Relaxed structures: Fm-3m BaF2(111) on I41/amd CaCrO4(100)

6 cells of BaF2(111) on 2 of CaCrO4(100), with [1-21] along [010]; the film is strained by −4.2% and −4.3% in the plane and +4.0% along its normal. The learned potential PET-MAD placed the film on the substrate, for up to three pairs of terminations. DFT then relaxed up to 6 Å on each side of the interface, with the rest of the substrate held and the rest of the film rigid, and the same atoms of each slab alone.

The interface (36 Ba, 20 Ca, 20 Cr, 72 F and 80 O atoms), relaxed in r2SCAN+rVV10:
228
Lattice="0 7.2173 0 -12.5123 0 0 0 0 51.84" pbc="T T F"
O -9.941 3.602 6.657
O -3.684 3.602 6.657
O -10.39 7.202 6.657
O -4.134 7.202 6.657
O -8.338 1.289 7.831
O -2.082 1.289 7.831
O -11.992 2.297 7.835
O -5.735 2.297 7.835
O -11.995 4.896 7.844
O -5.739 4.896 7.844
O -8.335 5.907 7.848
O -2.079 5.907 7.848
Cr -10.974 3.598 7.888
Cr -4.718 3.598 7.888
Cr -9.357 7.206 7.887
Cr -3.1 7.206 7.887
Ca -7.874 3.598 8.007
Ca -1.618 3.598 8.007
Ca -12.459 7.207 8.007
Ca -6.203 7.207 8.007
O -10.006 3.594 9.227
O -3.75 3.594 9.227
O -10.325 7.212 9.227
O -4.069 7.212 9.227
O -6.808 0.003 10.236
O -0.552 0.003 10.236
O -7.263 3.6 10.236
O -1.007 3.6 10.236
O -8.81 1.297 11.539
O -2.554 1.297 11.539
O -11.522 2.306 11.546
O -5.266 2.306 11.546
Ca -9.397 3.607 11.514
Cr -6.262 3.605 11.536
Ca -3.14 3.607 11.514
Cr -0.006 3.605 11.536
O -11.525 4.906 11.535
O -5.269 4.906 11.535
O -8.805 5.914 11.535
O -2.548 5.914 11.535
Ca -10.934 7.215 11.512
Cr -7.812 7.216 11.535
Ca -4.678 7.215 11.512
Cr -1.556 7.216 11.535
O -6.811 0 12.829
O -0.554 0 12.829
O -7.266 3.609 12.829
O -1.01 3.609 12.829
O -10.394 0 13.818
O -4.138 0 13.818
O -9.939 3.609 13.818
O -3.683 3.609 13.818
Cr -9.384 0 15.128
Ca -6.256 0 15.128
Cr -3.128 0 15.128
Ca 0 0 15.128
O -8.375 1.309 15.128
O -2.119 1.309 15.128
O -11.958 2.299 15.128
O -5.702 2.299 15.128
Cr -10.948 3.609 15.128
Ca -7.82 3.609 15.128
Cr -4.692 3.609 15.128
Ca -1.564 3.609 15.128
O -11.958 4.918 15.128
O -5.702 4.918 15.128
O -8.375 5.908 15.128
O -2.119 5.908 15.128
O -10.394 0 16.437
O -4.138 0 16.437
O -9.939 3.609 16.437
O -3.683 3.609 16.437
O -6.811 0 17.427
O -0.554 0 17.427
O -7.266 3.609 17.427
O -1.01 3.609 17.427
Ca -10.949 0.01 18.726
Cr -7.82 0.01 18.721
O -8.819 1.31 18.709
O -2.567 1.296 18.723
O -11.515 2.319 18.735
O -5.257 2.304 18.714
Ca -9.388 3.619 18.739
Cr -6.255 3.603 18.716
Ca -3.125 3.603 18.742
Cr -0.003 3.619 18.724
O -11.517 4.919 18.712
O -5.257 4.903 18.728
O -8.82 5.927 18.728
O -2.568 5.913 18.711
Ca -4.698 7.212 18.749
Cr -1.57 7.212 18.711
O -6.833 0.018 20.027
O -7.256 3.596 20.01
O -0.992 3.63 20.03
O -0.566 7.205 20.001
O -10.378 0.076 21.026
O -9.954 3.707 21.049
O -3.671 3.541 21.052
O -4.162 7.177 21.062
Ca -12.507 0.035 22.244
O -2.152 1.322 22.227
O -5.656 4.925 22.23
Cr -9.374 0.041 22.323
Cr -3.115 0.003 22.328
O -11.913 2.329 22.295
Ca -7.836 3.649 22.272
Cr -4.704 3.6 22.322
O -8.4 5.946 22.282
O -2.118 5.914 22.338
O -8.368 1.337 22.371
O -5.717 2.306 22.367
Ca -1.551 3.601 22.365
Cr -10.954 3.653 22.351
O -11.974 4.943 22.411
Ca -6.257 7.206 22.351
O -10.336 7.207 23.647
O -4.036 0.055 23.682
O -9.991 3.611 23.669
O -3.772 3.651 23.672
F -0.616 0.312 24.291
F -7.199 3.965 24.316
F -0.911 3.323 24.501
F -6.861 6.951 24.494
Ba -11.322 1.744 25.726
Ba -9.057 5.62 25.748
Ba -2.849 1.979 25.808
Ba -5.036 5.343 25.756
Ba -6.801 1.975 25.897
Ba -0.539 5.55 25.907
F -8.955 0.943 26.45
F -11.002 4.091 26.509
F -2.7 4.539 26.543
F -4.784 0.462 26.583
F -0.956 0.781 26.846
F -7.177 4.437 26.86
F -11.075 6.717 26.915
F -4.833 3.094 26.955
F -7.049 1.868 28.447
F -2.78 1.936 28.449
F -11.204 1.998 28.383
F -9.036 5.551 28.427
F -4.939 5.596 28.408
F -0.769 5.476 28.464
Ba -9.147 0.72 29.376
Ba -4.901 0.755 29.405
Ba -2.882 4.332 29.39
Ba -11.144 4.364 29.4
Ba -0.725 0.721 29.458
Ba -6.981 4.331 29.459
F -9.09 3.137 30.41
F -4.92 3.137 30.41
F -0.749 3.137 30.41
F -11.176 6.746 30.41
F -7.005 6.746 30.41
F -2.834 6.746 30.41
F -9.09 0.73 32.128
F -4.919 0.73 32.128
F -0.749 0.73 32.128
F -11.176 4.338 32.128
F -7.005 4.338 32.128
F -2.834 4.338 32.128
Ba -9.091 3.136 33.116
Ba -4.92 3.136 33.116
Ba -0.749 3.136 33.116
Ba -11.176 6.745 33.116
Ba -7.005 6.745 33.116
Ba -2.834 6.745 33.116
F -11.176 1.934 34.105
F -7.005 1.934 34.105
F -2.834 1.934 34.105
F -9.09 5.543 34.105
F -4.92 5.543 34.105
F -0.749 5.543 34.105
F -9.09 3.136 35.822
F -4.919 3.136 35.822
F -0.749 3.136 35.822
F -11.176 6.744 35.822
F -7.005 6.744 35.822
F -2.834 6.744 35.822
Ba -11.176 1.933 36.811
Ba -7.005 1.933 36.811
Ba -2.834 1.933 36.811
Ba -9.091 5.542 36.811
Ba -4.92 5.542 36.811
Ba -0.749 5.542 36.811
F -9.09 0.731 37.799
F -4.92 0.731 37.799
F -0.749 0.731 37.799
F -11.176 4.34 37.799
F -7.005 4.34 37.799
F -2.834 4.34 37.799
F -11.176 1.933 39.516
F -7.005 1.933 39.516
F -2.834 1.933 39.516
F -9.09 5.541 39.516
F -4.919 5.541 39.516
F -0.749 5.541 39.516
Ba -9.096 0.73 40.514
Ba -4.925 0.73 40.514
Ba -0.754 0.73 40.514
Ba -11.181 4.339 40.514
Ba -7.011 4.339 40.514
Ba -2.84 4.339 40.514
F -9.09 3.138 41.516
F -4.919 3.138 41.516
F -0.748 3.138 41.516
F -11.175 6.747 41.516
F -7.005 6.747 41.516
F -2.834 6.747 41.516
F -9.091 0.726 43.201
F -4.921 0.726 43.201
F -0.75 0.726 43.201
F -11.177 4.334 43.201
F -7.006 4.334 43.201
F -2.835 4.334 43.201
Ba -9.093 3.13 44.209
Ba -4.923 3.13 44.209
Ba -0.752 3.13 44.209
Ba -11.179 6.738 44.209
Ba -7.008 6.738 44.209
Ba -2.837 6.738 44.209
F -11.176 1.931 45.163
F -7.005 1.931 45.163
F -2.834 1.931 45.163
F -9.091 5.54 45.163
F -4.92 5.54 45.163
F -0.749 5.54 45.163

The strained slab of Fm-3m BaF2(111) alone (36 Ba and 72 F atoms), relaxed in r2SCAN+rVV10:
108
Lattice="0 7.2173 0 -12.5123 0 0 0 0 33.6" pbc="T T F"
F -9.089 3.135 6.603
F -4.92 3.134 6.6
F -0.748 3.135 6.604
F -11.175 6.743 6.603
F -7.005 6.744 6.606
F -2.835 6.744 6.6
Ba -11.176 1.931 7.559
Ba -7.006 1.932 7.558
Ba -2.835 1.931 7.556
Ba -9.092 5.541 7.559
Ba -4.921 5.54 7.557
Ba -0.75 5.54 7.557
F -9.09 0.731 8.566
F -4.919 0.731 8.562
F -0.748 0.731 8.565
F -11.176 4.339 8.566
F -7.003 4.338 8.566
F -2.833 4.339 8.566
F -2.836 1.935 10.249
F -4.918 5.543 10.248
F -11.177 1.933 10.251
F -7.002 1.932 10.251
F -9.09 5.543 10.251
F -0.75 5.544 10.251
Ba -4.923 0.731 11.249
Ba -9.092 0.731 11.252
Ba -0.751 0.733 11.251
Ba -11.178 4.34 11.251
Ba -7.006 4.338 11.251
Ba -2.835 4.34 11.251
F -9.09 3.139 12.248
F -4.919 3.139 12.248
F -0.748 3.139 12.248
F -11.175 6.748 12.248
F -7.004 6.748 12.248
F -2.834 6.748 12.248
F -9.09 0.732 13.965
F -4.919 0.732 13.965
F -0.748 0.732 13.965
F -11.175 4.341 13.965
F -7.004 4.341 13.965
F -2.833 4.341 13.965
Ba -9.09 3.138 14.954
Ba -4.919 3.138 14.954
Ba -0.748 3.138 14.954
Ba -11.175 6.747 14.954
Ba -7.005 6.747 14.954
Ba -2.834 6.747 14.954
F -11.175 1.936 15.942
F -7.004 1.936 15.942
F -2.834 1.936 15.942
F -9.09 5.545 15.942
F -4.919 5.545 15.942
F -0.748 5.545 15.942
F -9.09 3.138 17.66
F -4.919 3.138 17.66
F -0.748 3.138 17.66
F -11.175 6.747 17.66
F -7.004 6.747 17.66
F -2.833 6.747 17.66
Ba -11.175 1.936 18.648
Ba -7.005 1.936 18.648
Ba -2.834 1.936 18.648
Ba -9.09 5.544 18.648
Ba -4.919 5.544 18.648
Ba -0.748 5.544 18.648
F -9.09 0.733 19.637
F -4.919 0.733 19.637
F -0.748 0.733 19.637
F -11.175 4.342 19.637
F -7.004 4.342 19.637
F -2.834 4.342 19.637
F -11.175 1.935 21.354
F -7.004 1.935 21.354
F -2.833 1.935 21.354
F -9.09 5.544 21.354
F -4.919 5.544 21.354
F -0.748 5.544 21.354
Ba -9.095 0.732 22.351
Ba -4.925 0.732 22.351
Ba -0.754 0.732 22.351
Ba -11.181 4.341 22.351
Ba -7.01 4.341 22.351
Ba -2.839 4.341 22.351
F -9.089 3.141 23.353
F -4.918 3.141 23.353
F -0.748 3.141 23.353
F -11.175 6.749 23.353
F -7.004 6.749 23.353
F -2.833 6.749 23.353
F -9.091 0.728 25.039
F -4.92 0.728 25.039
F -0.749 0.728 25.039
F -11.176 4.337 25.039
F -7.005 4.337 25.039
F -2.835 4.337 25.039
Ba -9.093 3.132 26.046
Ba -4.922 3.132 26.046
Ba -0.751 3.132 26.046
Ba -11.178 6.74 26.046
Ba -7.007 6.74 26.046
Ba -2.837 6.74 26.046
F -11.175 1.933 27
F -7.005 1.933 27
F -2.834 1.933 27
F -9.09 5.542 27
F -4.919 5.542 27
F -0.749 5.542 27
